Relaxed structures from a DFT study of gaseous C6H5F; name: fluorobenzene

They can include metastable forms and fragments. An ion may have rearranged or come apart. Learned potentials proposed many of the starting structures.

The neutral form of the molecule with SMILES Fc1ccccc1 (6 C, 1 F and 5 H atoms, singlet), relaxed in ωB97X-D3(BJ):
12
pbc="F F F"
F 2.418 1.171 0.085
C 1.204 0.583 0.041
C 1.135 -0.797 -0.011
C -0.119 -1.394 -0.053
C -1.271 -0.616 -0.043
C -1.169 0.77 0.008
C 0.077 1.384 0.051
H 2.048 -1.38 -0.017
H -0.194 -2.475 -0.093
H -2.246 -1.088 -0.074
H -2.065 1.381 0.015
H 0.183 2.461 0.091

The cation of the molecule with SMILES Fc1ccccc1 (6 C, 1 F and 5 H atoms, charge +1, doublet), relaxed in ωB97X-D3(BJ):
12
pbc="F F F"
F 2.362 1.146 0.081
C 1.199 0.582 0.04
C 1.145 -0.84 -0.015
C -0.085 -1.422 -0.054
C -1.251 -0.607 -0.04
C -1.171 0.813 0.012
C 0.047 1.418 0.052
H 2.072 -1.401 -0.022
H -0.188 -2.5 -0.096
H -2.226 -1.08 -0.071
H -2.083 1.398 0.02
H 0.179 2.493 0.094

The neutral form of the molecule with SMILES Fc1[c]cccc1 (6 C, 1 F and 4 H atoms, doublet), relaxed in ωB97X-D3(BJ):
11
pbc="F F F"
F -2.251 -1.674 0.34
C -1.136 -0.935 0.225
C 0.05 -1.335 0.782
C 1.22 -0.631 0.698
C 1.186 0.576 -0.005
C -0.001 1.012 -0.581
C -1.169 0.264 -0.472
H 2.137 -0.988 1.155
H 2.089 1.169 -0.099
H -0.023 1.949 -1.126
H -2.102 0.593 -0.917

The cation of the molecule with SMILES Fc1[c]cccc1 (6 C, 1 F and 4 H atoms, charge +1, singlet), relaxed in ωB97X-D3(BJ):
11
pbc="F F F"
F -2.251 -1.709 0.437
C -1.207 -0.959 0.261
C 0.063 -1.133 0.688
C 1.282 -0.638 0.705
C 1.188 0.577 -0.039
C -0.014 0.995 -0.593
C -1.182 0.253 -0.452
H 2.193 -1.009 1.16
H 2.108 1.142 -0.138
H -0.045 1.922 -1.152
H -2.136 0.558 -0.879

The anion of the molecule with SMILES Fc1[c]cccc1 (6 C, 1 F and 4 H atoms, charge -1, singlet), relaxed in ωB97X-D3(BJ):
11
pbc="F F F"
F 2.36 -1.273 0.851
C 1.114 -0.784 0.438
C 0.054 -1.663 0.351
C -1.116 -1.001 -0.076
C -1.201 0.364 -0.374
C -0.071 1.167 -0.254
C 1.121 0.578 0.163
H -2.038 -1.58 -0.19
H -2.145 0.8 -0.699
H -0.111 2.23 -0.479
H 2.032 1.162 0.271
